Relaxed structures: amorphous SiO2/HfO2 with an oxide layer of 75% Ba and 25% Be

Each slab has the added oxide between SiO2 below and HfO2 above. Learned potentials melted, quenched and relaxed it. DFT then relaxed only its middle, for up to 12 steps.

A slab (Ba6Be2Hf24O104Si24), relaxed in r2SCAN:
160
Lattice="10.5 0 0 0 10.5 0 0 0 29" pbc="T T F"
O 1.267 0.123 5.192
O 0.49 7.967 5.297
O 6.557 0.323 5.387
O 2.345 2.781 5.364
O 9.202 10.196 5.433
O 3.813 0.568 5.504
O 9.549 5.747 5.685
Si 2.338 1.19 5.822
O 1.743 5.409 5.85
O 5.148 8.707 5.793
Si 0.176 9.542 5.764
O 7.135 4.186 6.01
Si 5.132 10.328 6.05
O 4.388 4.452 6.077
Si 0.481 6.482 6.083
O 7.004 6.656 6.106
Si 2.765 4.144 6.22
Si 7.849 10.387 6.318
Si 8.097 5.47 6.386
Si 6.256 7.944 6.725
Si 5.749 4.013 6.901
O 7.51 8.94 6.988
O 1.971 1.234 7.405
O 0.181 9.492 7.379
O 5.652 2.505 7.455
O 7.8 0.941 7.579
O 5.297 0.058 7.675
O 0.517 6.892 7.657
O 2.685 3.723 7.79
O 8.501 5.274 7.961
O 5.387 7.601 8.055
Si 6.307 1.23 8.227
O 5.978 4.854 8.291
Si 0.326 8.301 8.447
Si 2.272 2.344 8.535
O 1.777 8.973 9.008
Si 7.341 5.228 9.101
O 3.019 1.295 9.543
O 1.112 3.064 9.49
Si 5.745 7.566 9.625
O 6.378 1.136 9.838
O 7.077 6.651 9.805
O 10.053 7.821 9.799
Si 2.101 10.288 9.954
O 6.144 9.022 10.139
O 7.635 4.14 10.253
O 4.487 6.904 10.406
O 0.773 0.312 10.609
O 2.996 4.621 10.561
O 0.381 5.354 10.579
Si 1.418 4.106 10.763
O 3.352 9.736 10.842
Si 6.61 10.355 10.923
Ba 9.46 1.912 10.956
Si 0.178 6.919 11.038
Si 4.037 5.64 11.297
O 1.684 7.454 11.385
O 8.057 10.355 11.524
O 5.372 4.771 11.599
Si 6.943 4.219 11.797
Ba 4.185 2.399 11.936
O 1.292 3.267 12.106
O 5.496 10.479 12.139
O 6.903 2.748 12.328
O 9.722 7.001 12.33
Si 3.996 9.825 12.295
O 7.699 5.396 12.545
O 3.314 6.027 12.728
Si 2.582 7.53 12.748
O 4.059 8.317 12.854
O 3.154 0.285 13.251
Si 8.897 6.071 13.453
O 1.66 8.297 13.797
Ba 8.33 9.642 14.148
O 9.767 4.935 14.173
O 8.114 7.077 14.447
O 4.498 2.062 14.526
Be 3.565 0.894 14.611
Ba 0.928 2.989 14.902
Ba 5.595 6.619 15.213
O 6.442 4.322 15.315
O 10.327 10.307 15.485
Hf 1.432 9.292 15.568
O 7.44 1.093 15.654
Hf 6.001 2.547 15.746
O 2.739 0.483 15.816
O 2.411 5.011 15.771
O 0.547 7.295 15.949
O 3.071 7.685 16.008
Si 1.917 6.497 16.152
Ba 8.696 4.959 16.608
O 9.874 2.508 17.174
O 4.536 2.694 17.317
Hf 8.38 1.098 17.516
O 2.034 2.731 17.605
O 7.143 2.711 17.558
O 4.521 6.218 17.642
O 7.295 6.824 17.606
O 1.828 9.511 17.649
O 4.511 9.686 17.628
O 1.965 6.271 17.822
O 7.673 9.595 17.775
Hf 3.28 0.934 17.879
Hf 3.275 4.444 17.948
Hf 3.435 7.995 18.13
Be 8.126 8.08 18.323
O 9.883 7.93 18.814
O 9.97 0.76 18.945
Hf 0.497 2.696 18.894
O 10.103 4.589 18.871
Hf 6.072 6.22 19.116
Hf 6.046 9.757 19.12
Hf 5.953 2.784 19.177
Hf 0.553 9.631 19.219
O 4.779 1.028 19.265
O 4.714 4.402 19.307
Hf 0.526 6.244 19.273
O 1.993 0.897 19.506
O 7.306 1.028 19.521
O 4.87 7.989 19.477
O 2.035 4.474 19.585
O 7.21 4.525 19.619
O 1.99 7.985 19.669
O 7.333 8.026 19.705
O 6.114 6.233 21.247
O 0.87 2.733 21.257
O 6.116 2.739 21.262
O 0.862 6.237 21.261
O 0.863 9.728 21.262
O 6.116 9.729 21.255
O 3.388 6.233 21.449
O 3.394 2.731 21.456
O 8.643 2.735 21.45
O 8.641 6.236 21.459
O 3.391 9.731 21.45
O 8.642 9.736 21.463
Hf 2.279 0.982 21.741
Hf 7.53 0.986 21.746
Hf 2.278 4.482 21.74
Hf 7.527 4.486 21.741
Hf 2.273 7.982 21.744
Hf 7.529 7.984 21.741
Hf 4.862 2.733 22.845
Hf 10.114 2.735 22.839
Hf 4.864 6.232 22.832
Hf 10.112 6.234 22.848
Hf 4.862 9.73 22.838
Hf 10.114 9.734 22.849
O 0.907 0.984 23.212
O 6.155 0.982 23.213
O 0.907 4.486 23.212
O 6.156 4.489 23.213
O 0.906 7.985 23.222
O 6.155 7.979 23.208
O 3.716 0.981 23.269
O 8.967 0.991 23.274
O 3.716 4.484 23.266
O 8.965 4.483 23.269
O 3.715 7.982 23.265
O 8.964 7.985 23.274

A slab (Ba6Be2Hf24O104Si24), relaxed in r2SCAN:
160
Lattice="10.5 0 0 0 10.5 0 0 0 29" pbc="T T F"
O 7.506 3.908 5.053
O 5.923 6.235 5.243
O 10.264 2.8 5.33
Si 8.931 3.667 5.839
Si 6.281 4.722 5.814
O 4.933 3.802 5.886
O 3.517 6.931 5.872
O 5.306 8.948 5.885
O 1.143 0.468 5.96
O 2.437 2.69 5.967
O 9.44 5.187 6.149
Si 5.055 7.336 6.108
O 4.754 1.205 6.178
Si 0.943 2.064 6.246
O 1.452 8.335 6.367
Si 3.985 2.627 6.515
O 1.377 5.684 6.692
Si 4.836 10.209 6.843
Si 2.263 7.018 6.875
Si 1.723 9.815 6.945
O 8.547 2.899 7.222
O 6.855 5.044 7.303
O 3.308 9.922 7.271
Si 10.419 5.594 7.37
O 5.298 7.05 7.696
O 0.447 2.175 7.815
O 3.798 2.827 8.12
O 10.167 6.987 8.147
O 5.816 10.239 8.149
Si 6.586 6.3 8.288
Si 9.658 3 8.4
O 7.691 7.498 8.353
O 1.031 9.946 8.367
O 2.628 7.058 8.455
O 10.247 4.505 8.553
Si 9.041 7.482 9.235
Si 4.358 2.633 9.62
O 9.452 9.011 9.643
Si 5.975 0.161 9.696
O 6.177 5.93 9.778
Si 0.512 9.415 9.779
O 9.169 2.655 9.887
O 4.664 1.115 9.951
Si 2.477 7.073 10.036
O 7.37 0.675 10.116
O 5.678 3.478 10.062
O 1.235 8.059 10.371
O 3.115 3.174 10.5
O 8.871 6.703 10.621
O 2.124 5.633 10.73
O 5.643 9.371 10.698
O 3.82 7.541 10.772
Si 5.878 4.844 10.919
O 0.613 10.472 11.01
O 3.082 9.926 11.331
Si 3.029 4.468 11.437
Be 8.43 5.462 11.386
Si 9.368 2.918 11.5
Si 4.318 8.905 11.468
O 0.41 2.45 11.786
O 9.501 4.508 11.846
O 4.502 5.035 11.767
O 7.047 5.073 11.983
Ba 8.213 10.012 12.073
Si 1.786 10.358 12.156
O 8.43 2.115 12.507
O 2.322 3.945 12.789
O 2.227 1.211 12.966
Si 1.37 2.629 13.033
O 4.611 8.803 13.034
Ba 0.61 6.304 13.081
O 1.242 9.259 13.229
O 2.838 6.431 13.939
O 6.89 8.647 14.287
O 9.614 10.348 14.396
O 0.879 2.805 14.531
Si 5.336 8.976 14.463
Ba 6.524 5.877 14.729
Si 0.398 9.432 14.665
Ba 9.001 2.263 15.04
O 10.379 7.907 15.031
O 4.951 10.305 15.32
Ba 3.178 1.777 15.544
O 4.661 7.876 15.49
Hf 3.154 6.528 15.766
O 1.413 10.059 15.764
O 8.189 4.472 16.007
O 4.38 4.892 16.052
O 1.202 5.96 16.186
Be 0.105 7.13 16.434
Ba 8.247 9.439 16.646
Hf 4.785 9.3 17.327
O 6.305 7.999 17.382
O 2.875 8.386 17.41
O 10.494 8.337 17.492
O 10.143 0.63 17.632
O 6.181 0.268 17.696
O 9.808 6.069 17.683
O 3.141 0.473 17.756
Hf 8.343 4.604 17.941
Hf 1.303 9.871 17.863
Hf 1.173 4.917 17.97
O 6.457 5.431 17.957
O 3.019 5.953 17.957
O 2.593 3.395 18.11
Hf 4.596 4.661 18.094
O 10.255 3.556 18.404
O 7.907 2.694 18.477
O 4.993 2.851 18.801
Hf 6.47 1.425 19.235
Hf 9.793 1.736 19.202
Hf 6.533 7.179 19.219
O 8.213 8.326 19.231
Hf 3.163 1.775 19.29
Hf 9.93 7.398 19.314
O 4.74 8.426 19.291
Hf 2.993 7.436 19.359
O 1.256 0.912 19.648
O 1.302 8.594 19.575
O 1.156 5.912 19.713
O 8.25 0.592 19.846
O 8.278 5.823 19.765
O 4.697 5.86 19.792
O 4.684 0.611 19.901
O 2.979 1.827 21.441
O 6.479 1.831 21.441
O 9.98 1.826 21.442
O 2.978 7.074 21.424
O 6.475 7.078 21.424
O 9.981 7.075 21.428
O 2.978 4.545 21.625
O 6.48 4.55 21.627
O 9.982 4.545 21.623
O 2.978 9.8 21.632
O 6.48 9.803 21.635
O 9.978 9.799 21.631
Hf 1.229 0.414 21.923
Hf 4.729 0.414 21.923
Hf 8.23 0.415 21.925
Hf 1.231 5.662 21.906
Hf 4.729 5.661 21.906
Hf 8.232 5.661 21.904
Hf 2.979 3.077 23.023
Hf 6.481 3.079 23.022
Hf 9.981 3.079 23.022
Hf 2.978 8.32 23.014
Hf 6.478 8.321 23.014
Hf 9.978 8.323 23.015
O 1.232 1.78 23.399
O 4.73 1.779 23.398
O 8.23 1.782 23.399
O 1.229 4.224 23.441
O 4.728 4.222 23.439
O 8.232 4.224 23.437
O 1.232 7.025 23.383
O 4.727 7.024 23.382
O 8.227 7.027 23.378
O 1.227 9.467 23.445
O 4.727 9.465 23.443
O 8.229 9.467 23.447

A slab (Ba6Be2Hf24O104Si24), relaxed in r2SCAN:
160
Lattice="10.5 0 0 0 10.5 0 0 0 29" pbc="T T F"
O 0.204 5.249 5.131
O 2.096 7.242 5.264
O 9.776 2.42 5.386
O 7.091 1.838 5.531
O 10 7.893 5.486
O 7.37 8.236 5.469
O 4.869 7.239 5.6
O 8.949 10.359 5.595
Si 0.604 6.722 5.751
Si 8.625 1.405 6.017
Si 10.411 3.842 5.968
O 4.255 3.054 6.136
Si 3.409 7.758 6.109
Si 8.78 8.806 6.068
O 3.461 9.398 6.133
Si 6.324 7.329 6.322
Si 5.748 2.313 6.419
O 7.015 5.874 6.511
O 1.421 3.504 6.551
O 5.224 0.851 6.94
O 9.135 4.276 6.88
O 2.651 1.291 7.127
Si 2.862 2.906 7.057
Si 3.783 0.12 7.164
O 6.499 3.457 7.291
Si 7.624 4.631 7.335
O 0.657 6.54 7.369
O 3.221 7.095 7.587
O 8.755 1.414 7.661
O 8.639 8.682 7.716
O 6.136 8.044 7.785
Si 1.826 6.92 8.41
O 3.176 3.6 8.516
O 3.758 9.966 8.625
Si 7.291 8.768 8.675
O 7.843 4.937 8.899
O 7.026 10.352 8.923
Si 8.165 1.002 9.096
O 1.548 8.366 9.097
O 2.005 5.793 9.557
Si 2.485 9.603 9.626
O 7.493 2.319 9.78
Si 2.698 4.328 9.874
O 1.472 0.309 10.004
O 7.738 8.042 10.047
O 9.303 0.441 10.09
Si 8.093 3.828 10.063
O 9.681 3.671 10.184
O 1.652 3.383 10.605
O 3.898 4.553 10.932
Si 0.172 0.383 11.027
O 3.134 9.009 10.997
O 5.761 9.13 11.073
Si 0.242 3.409 11.399
O 7.449 4.232 11.463
Si 6.984 8.113 11.504
O 6.402 6.632 11.775
Si 4.422 9.59 11.802
O 4.344 0.702 11.906
O 0.052 1.826 11.857
O 0.055 9.727 12.087
Ba 0.999 7.267 12.429
Si 6.837 5.276 12.545
Si 3.9 4.431 12.568
O 0.119 4.462 12.562
Ba 7.891 0.695 12.839
O 7.729 8.707 12.771
O 3.503 2.93 13.085
O 5.433 4.615 13.051
O 2.955 5.531 13.238
Si 4.305 1.535 13.338
O 4.44 8.96 13.286
O 7.737 5.431 13.831
O 5.79 1.712 13.883
O 2.041 8.834 14.329
O 3.372 0.63 14.36
Si 3.507 9.492 14.538
Be 2.771 5.749 14.788
Ba 10.049 4.478 15.089
O 1.426 6.447 15.155
Ba 6.927 7.579 15.488
Ba 6.155 3.746 15.572
Be 1.675 7.892 15.586
Ba 0.226 0.136 15.811
O 3.809 5.284 15.811
O 4.319 9.027 15.835
O 8.692 2.125 16.122
O 8.758 9.129 16.425
O 8.273 5.473 16.457
O 1.762 8.816 16.8
O 4.925 7.132 17.638
Hf 3.567 8.757 17.739
O 4.506 3.42 17.837
Hf 3.576 5.359 17.787
O 1.574 0.806 17.891
O 6.956 0.268 18.022
Hf 8.208 1.988 18.025
O 7.029 3.712 18.048
O 2.001 3.853 18.025
O 4.157 0.279 18.085
O 2.462 6.972 18.252
O 7.557 7.295 18.297
Hf 8.398 9.219 18.344
Hf 8.388 5.32 18.368
Hf 3.148 2.004 18.467
O 9.475 0.566 18.697
O 9.506 3.441 18.735
O 10.233 5.833 18.991
O 10.151 8.743 19.234
Hf 0.73 0.113 19.547
O 4.723 5.429 19.526
Hf 5.898 7.197 19.52
Hf 5.666 0.197 19.603
Hf 5.744 3.634 19.631
Hf 0.741 3.97 19.57
Hf 1.029 7.277 19.593
O 4.697 8.84 19.563
O 4.499 1.98 19.98
O 7.101 1.986 20.035
O 2.024 9.095 20.018
O 1.702 2.055 20.058
O 7.19 5.418 20.083
O 7.147 9.099 20.09
O 1.924 5.478 20.197
O 0.724 0.259 21.727
O 5.972 0.258 21.728
O 0.723 3.757 21.725
O 5.972 3.758 21.73
O 0.722 7.263 21.726
O 5.973 7.257 21.726
O 3.252 0.262 21.922
O 8.502 0.255 21.927
O 3.251 3.761 21.923
O 8.499 3.754 21.923
O 3.25 7.263 21.919
O 8.501 7.259 21.925
Hf 2.137 2.011 22.21
Hf 7.386 2.005 22.213
Hf 2.137 5.513 22.207
Hf 7.387 5.506 22.212
Hf 2.134 9.012 22.208
Hf 7.386 9.008 22.213
Hf 4.72 0.259 23.313
Hf 9.974 0.257 23.315
Hf 4.723 3.76 23.315
Hf 9.974 3.756 23.31
Hf 4.72 7.26 23.31
Hf 9.973 7.26 23.313
O 0.768 2.011 23.683
O 3.575 2.011 23.739
O 6.017 2.007 23.687
O 8.827 2.008 23.74
O 0.769 5.512 23.68
O 3.577 5.512 23.734
O 6.019 5.511 23.686
O 8.829 5.506 23.735
O 0.764 9.012 23.682
O 3.57 9.011 23.738
O 6.011 9.008 23.68
O 8.822 9.008 23.746

A slab (Ba6Be2Hf24O104Si24), relaxed in r2SCAN:
160
Lattice="10.5 0 0 0 10.5 0 0 0 29" pbc="T T F"
O 7.592 0.254 5.238
O 5.003 0.852 5.229
O 8.409 8.034 5.244
O 2.281 0.068 5.515
O 10.147 10.115 5.464
O 7.334 5.437 5.616
O 4.732 4.597 5.678
O 6.743 2.852 5.784
Si 8.635 9.6 5.766
Si 6.46 1.243 5.899
Si 3.574 0.929 6.027
O 3.147 2.494 5.982
O 2.041 4.934 5.952
O 9.927 5.965 6.049
Si 8.407 6.592 6.074
Si 6.264 4.363 6.234
Si 3.355 4.049 6.367
Si 0.918 10.482 6.413
Si 0.693 5.272 6.82
O 0.814 1.424 7.135
O 8.428 9.501 7.375
O 3.861 0.274 7.503
O 6.341 0.931 7.491
O 0.218 3.897 7.484
O 7.872 6.981 7.566
O 0.94 9.397 7.617
O 5.873 8.886 7.682
O 6.105 4.55 7.865
O 3.555 4.084 7.992
O 1.153 6.205 8.047
Si 7.405 8.448 8.071
Si 5.293 10.36 8.143
Si 0.314 2.493 8.226
O 9.287 2.164 8.619
Si 4.897 4.13 8.906
Si 0.639 9.435 9.223
Si 0.372 6.461 9.443
O 1.26 2.519 9.537
O 9.384 5.793 9.58
O 0.037 8.009 9.598
O 5.495 2.843 9.723
O 7.462 8.456 9.669
O 5.112 10.293 9.735
O 9.955 10.438 9.711
Si 9.118 1.287 9.975
O 4.57 5.245 10.012
O 1.953 9.692 10.123
O 7.548 1.146 10.238
O 7.062 5.27 10.67
O 1.208 5.952 10.716
Si 6.472 2.223 10.879
Si 8.541 5.778 10.961
Si 1.04 2.349 11.146
Si 6.951 8.098 11.147
O 9.905 2.007 11.272
Si 5.531 5.572 11.276
Si 5.187 10.296 11.349
O 5.618 7.213 11.359
O 1.998 1.213 11.72
O 8.251 7.248 11.746
Si 2.195 10.078 11.708
O 5.434 1.331 11.794
O 7.299 3.117 11.875
O 1.368 3.7 11.945
O 6.502 9.471 11.875
O 9.546 4.936 11.964
O 3.805 9.822 12.019
Si 0.744 5.199 12.084
O 5.125 4.909 12.643
O 1.344 9.346 12.806
Hf 8.701 3.201 13.356
O 1.005 5.994 13.402
Ba 9.815 8.317 13.93
O 7.87 1.674 14.223
Ba 4.602 2.439 14.214
O 10.498 2.942 14.299
O 8.118 4.6 14.489
O 2.186 1.378 14.785
Ba 6.089 6.039 14.758
O 7.536 9.294 15.08
Si 0.71 1.805 15.244
Ba 2.63 9.373 15.364
O 10.14 0.555 15.525
Ba 1.999 5.339 15.657
Hf 7.898 0.607 15.848
O 4.446 4.386 15.864
O 0.653 7.627 15.931
O 5.166 8.077 15.931
Be 6.382 8.989 16.024
O 5.896 1.16 16.112
Ba 9.401 4.384 16.735
O 0.742 2.446 16.77
O 8.577 1.936 17.4
O 8.709 6.735 17.461
O 6.494 9.549 17.494
O 3.549 6.396 17.575
O 1.165 9.743 17.557
O 9.124 9.69 17.628
O 3.9 9.75 17.736
Hf 10.442 7.869 17.779
Hf 10.455 0.852 17.885
Hf 4.658 4.345 17.858
Hf 5.11 1.01 17.99
O 3.617 2.494 17.97
O 6.095 5.898 18.011
Hf 5.048 7.856 18.014
O 0.836 5.844 18.068
O 6.149 3.059 18.251
O 1.472 1.139 19.209
Hf 7.773 2.478 19.239
Hf 2.389 6.302 19.24
Hf 7.757 6.339 19.164
Hf 7.777 9.595 19.177
Hf 2.453 9.749 19.197
Be 2.815 1.973 19.292
O 6.578 0.792 19.375
O 8.558 4.398 19.422
O 1.281 8.041 19.357
O 6.516 7.977 19.443
O 3.677 4.67 19.619
O 3.864 0.831 19.745
O 9.181 0.906 19.657
O 9.076 7.938 19.684
O 3.784 7.953 19.655
O 2.629 2.677 21.321
O 7.878 2.681 21.332
O 2.626 6.181 21.326
O 7.874 6.183 21.338
O 2.625 9.672 21.321
O 7.872 9.676 21.334
O 5.158 2.677 21.522
O 10.405 2.679 21.526
O 5.157 6.177 21.519
O 10.403 6.178 21.526
O 5.154 9.674 21.527
O 10.401 9.674 21.53
Hf 4.044 0.925 21.805
Hf 9.293 0.926 21.816
Hf 4.043 4.426 21.804
Hf 9.29 4.427 21.819
Hf 4.04 7.925 21.807
Hf 9.287 7.926 21.821
Hf 1.383 2.675 22.91
Hf 6.628 2.675 22.916
Hf 1.377 6.175 22.912
Hf 6.622 6.176 22.919
Hf 1.381 9.672 22.911
Hf 6.626 9.674 22.919
O 0.236 0.926 23.339
O 2.676 0.923 23.275
O 5.481 0.927 23.338
O 7.923 0.928 23.287
O 0.235 4.429 23.34
O 2.676 4.422 23.278
O 5.479 4.428 23.336
O 7.922 4.423 23.293
O 0.233 7.923 23.343
O 2.676 7.928 23.285
O 5.479 7.922 23.338
O 7.922 7.93 23.299

A slab (Ba6Be2Hf24O104Si24), relaxed in r2SCAN:
160
Lattice="10.5 0 0 0 10.5 0 0 0 29" pbc="T T F"
O 1.678 7.81 5.072
O 2.26 10.498 5.305
O 1.025 2.388 5.514
O 9.948 6.637 5.537
O 1.518 5.007 5.57
O 4.038 8.484 5.724
O 7.526 5.428 5.843
Si 2.509 8.99 5.83
Si 1.042 6.544 5.853
Si 2.102 1.363 6.18
O 3.497 2.172 6.17
O 5.747 3.474 6.245
O 5.216 6.1 6.205
O 5.687 0.768 6.33
Si 0.705 3.779 6.289
O 9.637 4.157 6.263
Si 9.001 5.64 6.391
Si 6.244 4.941 6.69
Si 4.938 7.596 6.732
Si 4.978 2.168 6.784
O 6.199 8.6 7.005
O 2.074 9.091 7.383
O 1.365 6.654 7.452
Si 6.011 10.142 7.471
O 1.629 1.094 7.728
O 0.963 3.523 7.891
O 8.922 6.267 7.883
O 7.383 0.137 8.139
O 4.189 7.248 8.101
O 9.574 1.588 8.188
O 6.573 4.87 8.297
O 4.911 2.234 8.427
Si 1.471 7.997 8.378
Si 0.591 2.062 8.532
O 4.709 10.22 8.497
O 10.448 8.305 8.805
Si 8.236 1.189 9.007
O 7.338 2.53 9.011
Si 9.326 7.141 9.173
Si 4.516 1.006 9.489
Si 7.009 3.962 9.573
Si 3.956 7.452 9.656
O 7.941 7.822 9.732
O 2.41 7.932 9.702
O 0.909 2.312 10.055
O 3.076 0.765 10.243
O 5.218 8.338 10.223
O 8.639 0.664 10.439
O 8.316 4.435 10.395
O 10.012 6.29 10.392
O 4.031 6.073 10.477
O 5.77 4.091 10.626
O 5.511 1.114 10.794
Si 6.695 7.923 10.762
Si 9.418 5.092 11.373
Si 5.215 5.424 11.358
Si 1.294 2.886 11.497
O 6.452 6.486 11.496
Si 2.52 0.284 11.727
O 0.064 3.946 11.823
O 2.639 3.641 11.901
O 7.146 8.975 11.88
O 1.865 9.373 11.996
Ba 9.838 9.818 11.98
O 1.414 1.412 12.26
Si 5.207 1.136 12.398
Be 3.979 3.7 12.598
O 3.865 0.246 12.68
O 4.698 5.076 12.834
O 8.926 5.668 12.774
O 4.926 2.577 13.018
O 6.403 0.476 13.303
Si 6.733 9.376 13.422
O 5.575 8.447 13.979
O 8.13 9.045 14.183
Ba 3.032 8.546 14.283
Ba 6.894 6.277 14.394
Ba 0.098 4.684 14.495
O 0.571 9.147 15.024
O 0.389 2.096 15.123
O 8.527 3.274 15.338
Ba 6.022 2.783 15.418
Si 9.458 2.057 15.822
Hf 9.379 8.985 15.781
O 8.633 0.612 15.918
O 2.1 5.641 15.881
O 4.486 0.896 16.005
O 4.872 5.418 16.095
Be 3.433 4.982 16.227
O 9.02 6.974 16.172
Ba 1.804 0.728 16.848
O 9.764 2.094 17.484
O 3.215 4.107 17.563
O 3.66 9.311 17.562
Hf 5.114 0.252 17.695
O 10.252 4.639 17.669
O 6.744 7.001 17.684
O 6.942 9.681 17.7
O 9.955 9.726 17.657
O 7.015 4.542 17.764
Hf 1.572 5.625 17.841
Hf 8.603 5.968 17.896
O 6.675 1.775 17.983
Hf 5.206 5.762 18.109
Hf 8.406 0.618 18.152
O 0.479 7.186 18.229
O 3.255 6.656 18.339
O 4.092 1.57 18.774
O 1.43 2.1 19.131
Hf 10.284 3.215 19.226
Hf 3.152 3.121 19.334
Hf 7.007 3.274 19.329
Hf 3.507 8.422 19.307
Hf 6.842 8.367 19.285
Hf 10.309 8.642 19.324
O 8.641 7.317 19.369
O 5.224 7.18 19.648
O 8.628 2.018 19.667
O 5.119 4.293 19.668
O 1.534 4.614 19.731
O 1.661 9.401 19.735
O 5.152 9.715 19.748
O 8.606 4.58 19.76
O 8.546 9.826 19.803
O 3.35 3.337 21.441
O 6.852 3.337 21.443
O 10.352 3.338 21.445
O 3.352 8.587 21.43
O 6.849 8.589 21.431
O 10.352 8.592 21.429
O 3.351 0.613 21.625
O 6.851 0.614 21.628
O 10.351 0.618 21.626
O 3.352 5.861 21.636
O 6.852 5.861 21.634
O 10.352 5.864 21.625
Hf 1.601 4.747 21.925
Hf 5.101 4.747 21.926
Hf 8.602 4.746 21.927
Hf 1.6 9.999 21.912
Hf 5.1 9.997 21.911
Hf 8.601 10 21.911
Hf 3.351 2.079 23.021
Hf 6.851 2.079 23.023
Hf 10.352 2.08 23.024
Hf 3.352 7.335 23.017
Hf 6.853 7.336 23.017
Hf 10.352 7.334 23.012
O 1.601 0.93 23.443
O 5.1 0.93 23.441
O 8.601 0.93 23.445
O 1.603 3.373 23.397
O 5.1 3.372 23.396
O 8.6 3.372 23.399
O 1.597 6.185 23.447
O 5.102 6.186 23.45
O 8.605 6.186 23.447
O 1.6 8.625 23.383
O 5.099 8.626 23.384
O 8.598 8.625 23.38

A slab (Ba6Be2Hf24O104Si24), relaxed in r2SCAN:
160
Lattice="10.5 0 0 0 10.5 0 0 0 29" pbc="T T F"
O 0.426 2.668 5.021
O 3.056 2.138 5.143
O 5.72 2.302 5.085
O 8.345 2.953 5.173
O 6.562 4.777 5.651
Si 6.883 3.196 5.781
Si 4.426 1.811 5.934
Si 9.728 3.36 5.881
Si 1.737 2.535 5.976
O 10.031 4.957 6.006
O 4.343 6.039 5.976
O 3.531 8.483 6.054
O 1.696 6.511 6.154
O 4.562 0.267 6.31
Si 3.181 6.99 6.556
O 1.871 3.975 6.745
Si 5.746 5.693 6.7
Si 0.891 5.282 6.846
O 1.403 1.349 7.053
O 6.633 6.939 7.188
Si 4.098 9.515 7.177
O 4.299 2.592 7.357
O 6.863 2.815 7.375
O 9.836 2.84 7.435
O 9.449 0.381 7.91
Si 0.095 1.511 8.008
O 5.412 4.876 8.061
O 5.341 8.984 8.066
Si 5.512 3.273 8.176
O 3.284 7.019 8.19
O 7.892 8.933 8.238
O 2.936 9.624 8.328
O 0.522 5.616 8.385
Si 6.588 8.017 8.392
Si 8.401 10.246 9.023
Si 1.919 6.499 9.082
O 7.208 0.672 9.44
O 0.397 1.835 9.586
O 1.319 7.909 9.566
O 5.591 2.945 9.749
Si 2.369 9.161 9.749
O 6.386 7.497 9.865
O 2.353 5.616 10.343
O 9.115 9.612 10.386
O 1.567 10.275 10.503
O 3.628 8.76 10.686
Si 6.49 3.676 10.937
O 6.096 5.254 10.92
Si 0.928 1.17 11.003
O 8.033 3.413 10.989
Ba 9.715 5.146 10.967
Ba 5.624 0.434 11.17
Si 6.329 6.792 11.301
O 1.941 2.058 11.8
O 7.785 7.042 11.933
Si 2.458 5.631 12
Si 9.075 9.967 11.974
O 10.258 0.645 12.086
O 5.241 7.538 12.2
O 5.72 3.104 12.277
Si 3.806 8.296 12.267
O 3.766 4.819 12.42
O 2.654 7.175 12.549
O 7.735 0.066 12.61
O 1.123 5.058 12.609
O 9.463 8.639 12.928
Si 5.053 4.292 13.22
O 3.865 9.556 13.217
Si 8.478 7.39 13.393
O 6.056 5.401 13.759
O 9.142 5.971 13.793
Ba 2.811 1.318 13.988
Ba 9.004 1.898 14.276
O 4.472 3.398 14.468
O 7.494 7.608 14.671
O 7.138 3.355 15.04
Ba 0.826 5.484 15.109
O 0.827 2.552 15.25
Hf 7.385 5.549 15.419
Si 5.647 3.193 15.637
Ba 6.468 9.651 16.042
O 5.256 1.745 16.22
O 8.641 0.451 16.346
O 9.131 4.956 16.283
O 5.619 4.625 16.436
Si 1.281 2.456 16.782
O 2.582 1.423 16.897
O 1.665 3.959 17.285
Be 4.2 1.829 17.395
O 7.174 6.28 17.397
O 0.216 1.827 17.871
O 0.346 6.605 18.045
O 3.459 8.765 18.087
O 7.86 8.972 18.055
Hf 8.982 0.185 18.212
O 4.365 3.258 18.187
Hf 8.97 5.491 18.203
O 0.386 9.568 18.309
Hf 5.59 5.103 18.472
O 3.693 5.995 18.495
Hf 2.327 10.347 18.513
O 4.281 0.749 18.602
O 7.019 0.856 18.695
O 7.538 4.074 18.745
Hf 1.802 5.344 18.807
Be 5.618 0.337 19.445
O 10.286 4.387 19.378
O 5.753 6.851 19.648
Hf 3.817 7.768 19.744
Hf 0.217 8.066 19.713
O 2.1 1.454 19.83
Hf 0.417 2.579 19.849
O 8.931 6.865 19.772
Hf 7.336 8.17 19.768
O 9.114 1.748 19.94
Hf 7.196 2.465 19.904
Hf 3.906 2.485 19.952
O 1.919 6.884 20.129
O 5.603 9.387 20.172
O 2.202 3.974 20.267
O 5.516 4.073 20.304
O 2.178 9.354 20.275
O 9.111 9.401 20.298
O 5.553 1.492 20.571
O 0.357 2.985 21.941
O 3.859 2.985 21.938
O 7.367 2.983 21.941
O 0.357 8.236 21.93
O 3.858 8.237 21.931
O 7.362 8.232 21.933
O 0.357 0.263 22.125
O 3.861 0.263 22.127
O 7.36 0.26 22.122
O 0.355 5.51 22.133
O 3.857 5.509 22.134
O 7.36 5.509 22.133
Hf 2.105 4.396 22.424
Hf 5.608 4.397 22.425
Hf 9.107 4.392 22.428
Hf 2.107 9.649 22.411
Hf 5.609 9.646 22.415
Hf 9.108 9.643 22.411
Hf 0.357 1.728 23.52
Hf 3.86 1.732 23.52
Hf 7.361 1.725 23.52
Hf 0.356 6.984 23.517
Hf 3.855 6.985 23.517
Hf 7.358 6.982 23.519
O 2.108 0.582 23.939
O 5.612 0.581 23.943
O 9.106 0.576 23.941
O 2.11 3.023 23.895
O 5.607 3.023 23.895
O 9.109 3.02 23.903
O 2.105 5.835 23.948
O 5.607 5.837 23.947
O 2.104 8.276 23.883
O 5.604 8.277 23.889
O 9.108 8.275 23.889
O 9.105 5.833 23.95
